Relaxed structures from a DFT study of GaMe3 adsorbed on bare Ni(111)

They can include metastable forms and reference structures, such as a clean host or a free molecule. Learned potentials proposed many of the starting structures, and made any amorphous part.

A slab (C3GaH9Ni64, net moment 49.2 μB), relaxed in r2SCAN+rVV10 with the first 32 atoms held:
77
Lattice="9.8011 0 0 -4.9006 8.488 0 0 0 27" pbc="T T F"
Ni 0 1.415 5
Ni 2.45 1.415 5
Ni 4.901 1.415 5
Ni 7.351 1.415 5
Ni -1.225 3.537 5
Ni 1.225 3.537 5
Ni 3.675 3.537 5
Ni 6.126 3.537 5
Ni -2.45 5.659 5
Ni 0 5.659 5
Ni 2.45 5.659 5
Ni 4.901 5.659 5
Ni -3.675 7.781 5
Ni -1.225 7.781 5
Ni 1.225 7.781 5
Ni 3.675 7.781 5
Ni 1.225 0.707 7.001
Ni 3.675 0.707 7.001
Ni 6.126 0.707 7.001
Ni 8.576 0.707 7.001
Ni 0 2.829 7.001
Ni 2.45 2.829 7.001
Ni 4.901 2.829 7.001
Ni 7.351 2.829 7.001
Ni -1.225 4.951 7.001
Ni 1.225 4.951 7.001
Ni 3.675 4.951 7.001
Ni 6.126 4.951 7.001
Ni -2.45 7.073 7.001
Ni 0 7.073 7.001
Ni 2.45 7.073 7.001
Ni 4.901 7.073 7.001
Ni 7.364 0.006 9.014
Ni -1.214 2.119 8.989
Ni 1.233 2.12 8.974
Ni 3.687 2.122 8.989
Ni 6.14 2.118 8.99
Ni -2.432 4.232 8.993
Ni 0.001 4.239 9.043
Ni 2.457 4.24 8.97
Ni 4.922 4.227 9.022
Ni -1.201 6.347 9.009
Ni -3.664 6.355 8.985
Ni 1.229 6.35 9.002
Ni 3.686 6.357 8.969
Ni -4.894 8.486 8.992
Ni -2.438 8.482 8.989
Ni 0.019 8.477 8.988
Ni -2.455 5.679 10.947
Ni 2.495 5.653 10.943
Ni 0.05 1.384 10.956
Ni 2.468 1.4 10.973
Ni 4.885 1.39 10.959
Ni 7.369 1.391 11.022
Ni -1.207 3.509 11.026
Ni 1.261 3.505 10.955
Ni 3.688 3.526 10.984
Ni 6.13 3.529 11.03
Ni 4.917 5.658 10.97
Ni -3.659 7.77 10.977
Ni -1.215 7.788 10.962
Ni 1.248 7.779 10.971
Ni 3.699 7.76 10.968
Ni 0.012 5.656 11.142
C 7.347 2.809 12.579
Ga 1.496 4.84 12.95
H 7.339 1.781 13
H -1.565 3.306 13.014
H 6.462 3.323 13.01
H -1.008 6.258 12.988
C -0.177 5.85 13.584
H 0.249 6.692 14.137
H 3.441 3.752 14.207
H -0.62 5.134 14.283
C 2.508 4.223 14.512
H 1.909 3.498 15.068
H 2.727 5.069 15.167

A slab (C3GaH9Ni64, net moment 49.3 μB), relaxed in r2SCAN+rVV10 with the first 32 atoms held:
77
Lattice="9.8011 0 0 -4.9006 8.488 0 0 0 27" pbc="T T F"
Ni 0 1.415 5
Ni 2.45 1.415 5
Ni 4.901 1.415 5
Ni 7.351 1.415 5
Ni -1.225 3.537 5
Ni 1.225 3.537 5
Ni 3.675 3.537 5
Ni 6.126 3.537 5
Ni -2.45 5.659 5
Ni 0 5.659 5
Ni 2.45 5.659 5
Ni 4.901 5.659 5
Ni -3.675 7.781 5
Ni -1.225 7.781 5
Ni 1.225 7.781 5
Ni 3.675 7.781 5
Ni 1.225 0.707 7.001
Ni 3.675 0.707 7.001
Ni 6.126 0.707 7.001
Ni 8.576 0.707 7.001
Ni 0 2.829 7.001
Ni 2.45 2.829 7.001
Ni 4.901 2.829 7.001
Ni 7.351 2.829 7.001
Ni -1.225 4.951 7.001
Ni 1.225 4.951 7.001
Ni 3.675 4.951 7.001
Ni 6.126 4.951 7.001
Ni -2.45 7.073 7.001
Ni 0 7.073 7.001
Ni 2.45 7.073 7.001
Ni 4.901 7.073 7.001
Ni -1.215 2.114 8.99
Ni 1.247 2.113 8.998
Ni 3.686 2.128 9.028
Ni 6.131 2.114 8.979
Ni -2.445 4.239 8.994
Ni 0.013 4.24 8.985
Ni 2.468 4.235 8.994
Ni 4.909 4.237 8.991
Ni 6.125 6.35 9.016
Ni -1.212 6.362 8.973
Ni 1.249 6.355 9.021
Ni 3.686 6.355 8.991
Ni -4.883 8.477 8.991
Ni -2.436 8.486 8.99
Ni 0.007 8.484 8.974
Ni 2.456 8.478 8.991
Ni 0.008 1.403 10.97
Ni 2.462 1.402 11.049
Ni 4.934 1.4 10.964
Ni 7.372 1.407 10.974
Ni -1.208 3.527 10.979
Ni 1.206 3.521 10.953
Ni 3.703 3.529 11.028
Ni 6.175 3.507 10.959
Ni -2.423 5.648 10.972
Ni 0.008 5.644 10.97
Ni 2.457 5.657 11.03
Ni 4.929 5.654 11.025
Ni -3.659 7.768 10.978
Ni -1.206 7.753 10.952
Ni 1.239 7.775 10.983
Ni 3.691 7.807 10.962
C 3.683 4.959 12.577
Ga 3.863 0.545 13.001
H 3.687 3.941 13.016
H 2.797 5.474 13.005
H 4.57 5.476 13
H 1.583 2.007 13.283
H 1.183 8.015 13.849
C 2.314 1.466 13.89
C 0.211 8.225 14.298
H 1.78 0.685 14.439
H 2.752 2.169 14.605
H -0.221 7.284 14.65
H 5.245 0.403 15.153

A slab (C3GaH9Ni64, net moment 48.5 μB), relaxed in r2SCAN+rVV10 with the first 32 atoms held:
77
Lattice="9.8011 0 0 -4.9006 8.488 0 0 0 27" pbc="T T F"
Ni 0 1.415 5
Ni 2.45 1.415 5
Ni 4.901 1.415 5
Ni 7.351 1.415 5
Ni -1.225 3.537 5
Ni 1.225 3.537 5
Ni 3.675 3.537 5
Ni 6.126 3.537 5
Ni -2.45 5.659 5
Ni 0 5.659 5
Ni 2.45 5.659 5
Ni 4.901 5.659 5
Ni -3.675 7.781 5
Ni -1.225 7.781 5
Ni 1.225 7.781 5
Ni 3.675 7.781 5
Ni 1.225 0.707 7.001
Ni 3.675 0.707 7.001
Ni 6.126 0.707 7.001
Ni 8.576 0.707 7.001
Ni 0 2.829 7.001
Ni 2.45 2.829 7.001
Ni 4.901 2.829 7.001
Ni 7.351 2.829 7.001
Ni -1.225 4.951 7.001
Ni 1.225 4.951 7.001
Ni 3.675 4.951 7.001
Ni 6.126 4.951 7.001
Ni -2.45 7.073 7.001
Ni 0 7.073 7.001
Ni 2.45 7.073 7.001
Ni 4.901 7.073 7.001
Ni 0.012 0.003 8.999
Ni -1.211 2.117 8.989
Ni 1.233 2.114 8.995
Ni 3.681 2.115 8.97
Ni 6.14 2.106 8.997
Ni -2.428 4.237 8.998
Ni 2.454 4.237 8.963
Ni 4.913 4.232 8.977
Ni 0.012 4.253 9.035
Ni -3.667 6.359 8.99
Ni -1.206 6.361 8.995
Ni 1.235 6.354 8.991
Ni 3.683 6.359 8.973
Ni -2.426 8.486 9.032
Ni 0.014 8.477 8.993
Ni 2.447 8.474 9.033
Ni 0.011 1.402 11.036
Ni 2.473 1.401 10.978
Ni 4.921 1.434 10.955
Ni 7.381 1.409 11.033
Ni -1.21 3.508 11.035
Ni 1.269 3.529 10.959
Ni 3.725 3.507 10.956
Ni 6.13 3.537 10.96
Ni -2.464 5.636 10.957
Ni 0.014 5.648 11.045
Ni 2.498 5.646 10.956
Ni 4.927 5.647 10.984
Ni 3.703 7.736 10.956
Ni -3.663 7.763 10.974
Ni -1.22 7.777 11.031
Ni 1.246 7.771 11.028
C -1.211 2.109 12.606
C -0.019 7.101 12.595
Ga 2.579 4.201 12.827
H -0.323 1.59 13.024
H 7.701 1.594 13.027
H -1.21 3.129 13.039
H -0.046 6.088 13.043
H -0.891 7.645 13.014
H 0.884 7.598 13.008
C 2.473 4.258 14.774
H 1.659 4.914 15.087
H 2.293 3.257 15.166
H 3.41 4.638 15.184

A slab (C3GaH9Ni64, net moment 49.3 μB), relaxed in r2SCAN+rVV10 with the first 32 atoms held:
77
Lattice="9.8011 0 0 -4.9006 8.488 0 0 0 27" pbc="T T F"
Ni 0 1.415 5
Ni 2.45 1.415 5
Ni 4.901 1.415 5
Ni 7.351 1.415 5
Ni -1.225 3.537 5
Ni 1.225 3.537 5
Ni 3.675 3.537 5
Ni 6.126 3.537 5
Ni -2.45 5.659 5
Ni 0 5.659 5
Ni 2.45 5.659 5
Ni 4.901 5.659 5
Ni -3.675 7.781 5
Ni -1.225 7.781 5
Ni 1.225 7.781 5
Ni 3.675 7.781 5
Ni 1.225 0.707 7.001
Ni 3.675 0.707 7.001
Ni 6.126 0.707 7.001
Ni 8.576 0.707 7.001
Ni 0 2.829 7.001
Ni 2.45 2.829 7.001
Ni 4.901 2.829 7.001
Ni 7.351 2.829 7.001
Ni -1.225 4.951 7.001
Ni 1.225 4.951 7.001
Ni 3.675 4.951 7.001
Ni 6.126 4.951 7.001
Ni -2.45 7.073 7.001
Ni 0 7.073 7.001
Ni 2.45 7.073 7.001
Ni 4.901 7.073 7.001
Ni 4.913 0 8.991
Ni 7.367 0 8.978
Ni -1.199 2.11 9.023
Ni 1.233 2.11 8.995
Ni 3.68 2.107 9.023
Ni 6.144 2.118 8.976
Ni -2.436 4.232 8.988
Ni 0.005 4.229 8.997
Ni 2.465 4.235 8.985
Ni 4.915 4.236 8.973
Ni -3.663 6.375 9.017
Ni -1.219 6.356 8.992
Ni 1.239 6.361 8.991
Ni 3.694 6.363 8.993
Ni -4.886 8.484 8.991
Ni -2.44 8.484 8.992
Ni 0.019 1.397 11.032
Ni 2.484 1.409 11.028
Ni 4.928 1.406 10.984
Ni 7.364 1.395 10.964
Ni -1.204 3.531 11.034
Ni 3.698 3.538 10.97
Ni 6.133 3.535 10.954
Ni 1.256 3.561 10.953
Ni -2.43 5.648 10.979
Ni 2.472 5.649 10.978
Ni 4.917 5.641 10.974
Ni 0.026 5.656 10.971
Ni -3.652 7.759 11.026
Ni -1.171 7.751 10.961
Ni 1.248 7.768 10.974
Ni 3.665 7.753 10.959
C 1.253 0.698 12.579
H 0.377 1.202 13.031
H 2.148 1.207 12.997
Ga 7.16 2.75 13.007
H -3.636 8.158 13
H -0.253 3.962 13.359
H 5.086 1.385 13.766
C -1.096 3.603 13.955
C 5.799 2.049 14.258
H -1.508 4.453 14.506
H -0.724 2.865 14.673
H 5.252 2.897 14.68
H 6.291 1.509 15.07

A slab (C3GaH9Ni64, net moment 49.4 μB), relaxed in r2SCAN+rVV10 with the first 32 atoms held:
77
Lattice="9.8011 0 0 -4.9006 8.488 0 0 0 27" pbc="T T F"
Ni 0 1.415 5
Ni 2.45 1.415 5
Ni 4.901 1.415 5
Ni 7.351 1.415 5
Ni -1.225 3.537 5
Ni 1.225 3.537 5
Ni 3.675 3.537 5
Ni 6.126 3.537 5
Ni -2.45 5.659 5
Ni 0 5.659 5
Ni 2.45 5.659 5
Ni 4.901 5.659 5
Ni -3.675 7.781 5
Ni -1.225 7.781 5
Ni 1.225 7.781 5
Ni 3.675 7.781 5
Ni 1.225 0.707 7.001
Ni 3.675 0.707 7.001
Ni 6.126 0.707 7.001
Ni 8.576 0.707 7.001
Ni 0 2.829 7.001
Ni 2.45 2.829 7.001
Ni 4.901 2.829 7.001
Ni 7.351 2.829 7.001
Ni -1.225 4.951 7.001
Ni 1.225 4.951 7.001
Ni 3.675 4.951 7.001
Ni 6.126 4.951 7.001
Ni -2.45 7.073 7.001
Ni 0 7.073 7.001
Ni 2.45 7.073 7.001
Ni 4.901 7.073 7.001
Ni -1.213 2.108 8.976
Ni 1.235 2.11 8.975
Ni 3.689 2.107 8.994
Ni 6.142 2.109 8.981
Ni -2.433 4.233 8.991
Ni 0.012 4.247 9.023
Ni 2.459 4.235 8.986
Ni 4.914 4.234 8.99
Ni -3.662 6.365 8.992
Ni -1.209 6.359 8.993
Ni 1.236 6.364 8.995
Ni 3.685 6.368 8.995
Ni -4.892 8.48 8.985
Ni -2.424 8.472 9.017
Ni 0.013 8.477 8.992
Ni 2.452 8.471 9.023
Ni 0.033 1.404 10.956
Ni 2.466 1.408 10.974
Ni 4.919 1.438 10.961
Ni 7.367 1.412 10.968
Ni -1.21 3.517 10.984
Ni 1.253 3.515 10.969
Ni 3.694 3.522 10.979
Ni 6.141 3.523 10.974
Ni -2.464 5.628 10.962
Ni 0.021 5.631 11.027
Ni 2.496 5.619 10.954
Ni 4.925 5.639 10.973
Ni -3.657 7.768 10.983
Ni -1.216 7.772 11.029
Ni 1.241 7.772 11.03
Ni 3.701 7.765 11.022
C 0.004 7.052 12.577
Ga 8.645 0.879 13.013
H 0.001 6.021 12.992
H -0.889 7.555 13.005
H 0.882 7.558 13.025
H 3.524 6.725 13.434
H -1.332 3.374 13.724
C 3.657 7.64 14.016
C -1.014 2.45 14.211
H 0.033 2.559 14.507
H 4.594 7.557 14.573
H 2.832 7.726 14.73
H 8.181 2.288 15.105

A slab (C3GaH9Ni64, net moment 49.4 μB), relaxed in r2SCAN+rVV10 with the first 32 atoms held:
77
Lattice="9.8011 0 0 -4.9006 8.488 0 0 0 27" pbc="T T F"
Ni 0 1.415 5
Ni 2.45 1.415 5
Ni 4.901 1.415 5
Ni 7.351 1.415 5
Ni -1.225 3.537 5
Ni 1.225 3.537 5
Ni 3.675 3.537 5
Ni 6.126 3.537 5
Ni -2.45 5.659 5
Ni 0 5.659 5
Ni 2.45 5.659 5
Ni 4.901 5.659 5
Ni -3.675 7.781 5
Ni -1.225 7.781 5
Ni 1.225 7.781 5
Ni 3.675 7.781 5
Ni 1.225 0.707 7.001
Ni 3.675 0.707 7.001
Ni 6.126 0.707 7.001
Ni 8.576 0.707 7.001
Ni 0 2.829 7.001
Ni 2.45 2.829 7.001
Ni 4.901 2.829 7.001
Ni 7.351 2.829 7.001
Ni -1.225 4.951 7.001
Ni 1.225 4.951 7.001
Ni 3.675 4.951 7.001
Ni 6.126 4.951 7.001
Ni -2.45 7.073 7.001
Ni 0 7.073 7.001
Ni 2.45 7.073 7.001
Ni 4.901 7.073 7.001
Ni -1.221 2.12 9.009
Ni 1.232 2.116 8.986
Ni 3.694 2.109 8.984
Ni 6.149 2.116 9.001
Ni -2.436 4.236 8.977
Ni 0.01 4.239 8.975
Ni 2.461 4.243 8.983
Ni 4.913 4.239 8.984
Ni -3.663 6.359 8.98
Ni -1.211 6.357 8.995
Ni 1.232 6.366 8.995
Ni 3.691 6.366 9.009
Ni -4.89 8.471 9.003
Ni -2.434 8.474 8.999
Ni 0.012 8.467 9.014
Ni 2.461 8.479 8.995
Ni 4.896 1.428 10.95
Ni 0.051 1.421 10.961
Ni 2.468 1.413 10.969
Ni 7.367 1.399 11.034
Ni -1.206 3.535 10.974
Ni 1.248 3.526 10.969
Ni 3.693 3.526 10.975
Ni 6.139 3.535 10.968
Ni -2.446 5.646 10.959
Ni 0.023 5.641 10.966
Ni 2.47 5.613 10.961
Ni 4.923 5.642 10.973
Ni -3.663 7.765 10.974
Ni -1.211 7.766 11.045
Ni 1.268 7.773 11.032
Ni 3.693 7.774 11.041
C 7.381 0.002 12.605
H 7.381 1.032 13.02
Ga -1.253 6.107 13.01
H 1.604 7.979 13.047
H 3.376 7.988 13.029
H 3.821 0.304 13.323
H -1.189 3.637 13.794
C -1.198 7.89 13.929
C -1.336 4.6 14.284
H -2.139 7.977 14.48
H -0.371 7.844 14.644
H -2.32 4.604 14.76
H -0.573 4.73 15.055

A slab (C3GaH9Ni64, net moment 49.2 μB), relaxed in r2SCAN+rVV10 with the first 32 atoms held:
77
Lattice="9.8011 0 0 -4.9006 8.488 0 0 0 27" pbc="T T F"
Ni 0 1.415 5
Ni 2.45 1.415 5
Ni 4.901 1.415 5
Ni 7.351 1.415 5
Ni -1.225 3.537 5
Ni 1.225 3.537 5
Ni 3.675 3.537 5
Ni 6.126 3.537 5
Ni -2.45 5.659 5
Ni 0 5.659 5
Ni 2.45 5.659 5
Ni 4.901 5.659 5
Ni -3.675 7.781 5
Ni -1.225 7.781 5
Ni 1.225 7.781 5
Ni 3.675 7.781 5
Ni 1.225 0.707 7.001
Ni 3.675 0.707 7.001
Ni 6.126 0.707 7.001
Ni 8.576 0.707 7.001
Ni 0 2.829 7.001
Ni 2.45 2.829 7.001
Ni 4.901 2.829 7.001
Ni 7.351 2.829 7.001
Ni -1.225 4.951 7.001
Ni 1.225 4.951 7.001
Ni 3.675 4.951 7.001
Ni 6.126 4.951 7.001
Ni -2.45 7.073 7.001
Ni 0 7.073 7.001
Ni 2.45 7.073 7.001
Ni 4.901 7.073 7.001
Ni -1.213 2.122 8.991
Ni 1.237 2.112 8.985
Ni 3.688 2.111 8.98
Ni 6.139 2.116 8.983
Ni -2.437 4.241 8.974
Ni 0.01 4.237 8.973
Ni 2.464 4.242 8.984
Ni 4.917 4.256 9.016
Ni -3.659 6.36 8.99
Ni -1.216 6.367 9.003
Ni 1.235 6.362 8.972
Ni 3.691 6.361 8.996
Ni -4.888 8.476 8.991
Ni -2.441 8.461 9.046
Ni 0.002 8.471 9.011
Ni 2.471 8.473 9.018
Ni -2.415 5.625 10.948
Ni 0.046 5.633 10.944
Ni 0.018 1.443 10.959
Ni 2.466 1.426 10.962
Ni 4.93 1.423 10.956
Ni 7.365 1.416 10.972
Ni -1.204 3.528 10.977
Ni 1.251 3.523 10.973
Ni 3.692 3.522 10.972
Ni 6.147 3.522 10.97
Ni 2.441 5.625 10.958
Ni 4.919 5.639 11.029
Ni -3.671 7.775 11.023
Ni 1.258 7.767 10.967
Ni 3.681 7.778 11.025
Ni -1.2 7.776 11.142
C 4.877 7.072 12.583
H 3.723 0.408 13.003
H 4.89 6.049 13.012
Ga -1.114 6.051 12.959
H -4.052 7.603 13.012
H 3.98 7.571 13.006
C -1.124 7.986 13.62
H -0.904 3.808 14.175
H -0.192 8.051 14.188
H -1.979 8.019 14.302
C -1.202 4.811 14.477
H -2.231 4.773 14.844
H -0.557 5.156 15.288

A slab (C3GaH9Ni64, net moment 48.5 μB), relaxed in r2SCAN+rVV10 with the first 32 atoms held:
77
Lattice="9.8011 0 0 -4.9006 8.488 0 0 0 27" pbc="T T F"
Ni 0 1.415 5
Ni 2.45 1.415 5
Ni 4.901 1.415 5
Ni 7.351 1.415 5
Ni -1.225 3.537 5
Ni 1.225 3.537 5
Ni 3.675 3.537 5
Ni 6.126 3.537 5
Ni -2.45 5.659 5
Ni 0 5.659 5
Ni 2.45 5.659 5
Ni 4.901 5.659 5
Ni -3.675 7.781 5
Ni -1.225 7.781 5
Ni 1.225 7.781 5
Ni 3.675 7.781 5
Ni 1.225 0.707 7.001
Ni 3.675 0.707 7.001
Ni 6.126 0.707 7.001
Ni 8.576 0.707 7.001
Ni 0 2.829 7.001
Ni 2.45 2.829 7.001
Ni 4.901 2.829 7.001
Ni 7.351 2.829 7.001
Ni -1.225 4.951 7.001
Ni 1.225 4.951 7.001
Ni 3.675 4.951 7.001
Ni 6.126 4.951 7.001
Ni -2.45 7.073 7.001
Ni 0 7.073 7.001
Ni 2.45 7.073 7.001
Ni 4.901 7.073 7.001
Ni -1.216 2.115 9.005
Ni 1.238 2.124 9.022
Ni 3.686 2.109 8.986
Ni 6.143 2.116 9.013
Ni -2.434 4.242 8.975
Ni 0.013 4.243 8.991
Ni 2.459 4.244 8.984
Ni 4.912 4.245 8.983
Ni -1.197 6.35 9.01
Ni -3.662 6.361 8.972
Ni 1.232 6.363 9.01
Ni 3.687 6.355 9.039
Ni -4.892 8.472 8.987
Ni -2.439 8.474 8.97
Ni 0.013 8.469 8.99
Ni 2.463 8.477 8.99
Ni 0.039 1.414 10.958
Ni 2.47 1.398 10.987
Ni 4.894 1.419 10.958
Ni 7.369 1.404 11.037
Ni -1.237 3.513 10.956
Ni 1.244 3.514 11.022
Ni 3.727 3.506 10.956
Ni 6.144 3.533 10.973
Ni -2.439 5.633 10.974
Ni 2.482 5.618 11.011
Ni 4.93 5.644 10.987
Ni -3.674 7.778 10.959
Ni -1.203 7.783 10.963
Ni 1.252 7.816 11.016
Ni 3.684 7.781 11.04
Ni 0.011 5.65 11.056
C 1.27 4.921 12.591
C 2.461 8.473 12.61
Ga -2.465 7.089 12.828
H 7.363 1.012 13.031
H 1.273 3.893 13.008
H 2.178 5.412 12.998
H 1.569 7.972 13.035
H 3.349 7.963 13.037
H 0.403 5.433 13.051
C -2.392 7.061 14.777
H -2.572 6.048 15.139
H -1.41 7.394 15.117
H -3.151 7.728 15.187

A slab (C3GaH9Ni64, net moment 38.1 μB), relaxed in rev-vdW-DF2 with the first 32 atoms held:
77
Lattice="9.8913 0 0 -4.9457 8.5661 0 0 0 27.2484" pbc="T T F"
Ni 0 1.428 5.046
Ni 2.472 1.428 5.046
Ni 4.946 1.428 5.046
Ni 7.419 1.428 5.046
Ni -1.236 3.57 5.046
Ni 1.236 3.57 5.046
Ni 3.709 3.57 5.046
Ni 6.182 3.57 5.046
Ni -2.473 5.711 5.046
Ni 0 5.711 5.046
Ni 2.473 5.711 5.046
Ni 4.946 5.711 5.046
Ni -3.709 7.853 5.046
Ni -1.236 7.853 5.046
Ni 1.236 7.853 5.046
Ni 3.709 7.853 5.046
Ni 1.236 0.714 7.065
Ni 3.709 0.714 7.065
Ni 6.182 0.714 7.065
Ni 8.655 0.714 7.065
Ni 0 2.855 7.065
Ni 2.472 2.855 7.065
Ni 4.946 2.855 7.065
Ni 7.419 2.855 7.065
Ni -1.236 4.997 7.065
Ni 1.236 4.997 7.065
Ni 3.709 4.997 7.065
Ni 6.182 4.997 7.065
Ni -2.473 7.138 7.065
Ni 0 7.138 7.065
Ni 2.473 7.138 7.065
Ni 4.946 7.138 7.065
Ni 1.243 2.148 9.087
Ni 3.713 2.132 9.066
Ni 6.194 2.138 9.087
Ni 8.654 2.135 9.08
Ni -2.467 4.282 9.064
Ni 0.009 4.282 9.085
Ni 2.477 4.283 9.076
Ni 4.953 4.285 9.072
Ni -3.703 6.422 9.064
Ni -1.217 6.413 9.09
Ni 1.239 6.426 9.098
Ni 3.709 6.422 9.107
Ni -2.468 8.562 9.064
Ni 0.01 8.555 9.075
Ni 2.479 8.562 9.08
Ni 4.941 8.557 9.075
Ni 0.028 1.432 11.049
Ni -1.258 3.554 11.05
Ni 2.484 1.415 11.082
Ni 4.927 1.438 11.056
Ni 7.427 1.428 11.139
Ni 1.246 3.546 11.125
Ni 3.75 3.545 11.051
Ni 6.192 3.57 11.071
Ni -2.472 5.687 11.082
Ni 0 5.706 11.143
Ni 2.498 5.673 11.111
Ni 4.967 5.703 11.081
Ni -3.722 7.857 11.066
Ni -1.219 7.861 11.072
Ni 1.244 7.888 11.117
Ni 3.714 7.857 11.134
C 7.426 0.011 12.694
C 1.282 4.953 12.666
Ga -2.497 7.158 12.946
H 7.437 1.039 13.134
H 1.271 3.923 13.104
H 2.193 5.45 13.088
H 0.4 5.481 13.109
H 1.578 8.072 13.12
H 3.371 8.051 13.12
C -2.468 7.163 14.915
H -2.686 6.153 15.289
H -1.478 7.48 15.27
H -3.227 7.863 15.289

A slab (C3GaH9Ni64, net moment 38.6 μB), relaxed in vdW-DF2 with the first 32 atoms held:
77
Lattice="10.2343 0 0 -5.1172 8.8632 0 0 0 28.1934" pbc="T T F"
Ni 0 1.478 5.221
Ni 2.558 1.478 5.221
Ni 5.118 1.478 5.221
Ni 7.676 1.478 5.221
Ni -1.279 3.693 5.221
Ni 1.279 3.693 5.221
Ni 3.837 3.693 5.221
Ni 6.397 3.693 5.221
Ni -2.558 5.909 5.221
Ni 0 5.909 5.221
Ni 2.558 5.909 5.221
Ni 5.118 5.909 5.221
Ni -3.837 8.125 5.221
Ni -1.279 8.125 5.221
Ni 1.279 8.125 5.221
Ni 3.837 8.125 5.221
Ni 1.279 0.738 7.31
Ni 3.837 0.738 7.31
Ni 6.397 0.738 7.31
Ni 8.955 0.738 7.31
Ni 0 2.954 7.31
Ni 2.558 2.954 7.31
Ni 5.118 2.954 7.31
Ni 7.676 2.954 7.31
Ni -1.279 5.17 7.31
Ni 1.279 5.17 7.31
Ni 3.837 5.17 7.31
Ni 6.397 5.17 7.31
Ni -2.558 7.386 7.31
Ni 0 7.386 7.31
Ni 2.558 7.386 7.31
Ni 5.118 7.386 7.31
Ni 1.283 2.23 9.407
Ni 3.84 2.205 9.372
Ni 6.409 2.212 9.404
Ni 8.95 2.208 9.395
Ni -2.554 4.436 9.378
Ni 0.007 4.43 9.396
Ni 2.559 4.434 9.387
Ni 5.123 4.436 9.38
Ni -3.834 6.649 9.379
Ni -1.26 6.635 9.411
Ni 3.831 6.646 9.432
Ni 1.281 6.653 9.41
Ni 0.005 8.848 9.393
Ni -2.558 8.859 9.378
Ni 2.563 8.86 9.39
Ni 5.112 8.852 9.395
Ni 0.03 1.491 11.428
Ni 5.088 1.493 11.432
Ni -1.31 3.677 11.426
Ni 3.882 3.667 11.423
Ni 2.566 1.475 11.457
Ni 7.682 1.467 11.53
Ni 1.286 3.685 11.523
Ni 6.403 3.693 11.451
Ni -2.565 5.884 11.483
Ni -0.005 5.907 11.507
Ni 2.572 5.858 11.496
Ni 5.128 5.901 11.456
Ni -3.861 8.133 11.47
Ni -1.265 8.138 11.473
Ni 3.827 8.137 11.521
Ni 1.29 8.173 11.495
C 7.673 0.009 13.242
C 1.377 5.099 13.217
Ga -2.589 7.407 13.392
H 1.364 4.086 13.645
H 0.499 5.627 13.612
H 2.271 5.598 13.62
H 1.664 8.366 13.637
H 3.436 8.351 13.645
H 7.679 1.024 13.662
C -2.547 7.396 15.407
H -1.55 7.674 15.75
H -2.795 6.396 15.766
H -3.277 8.114 15.783
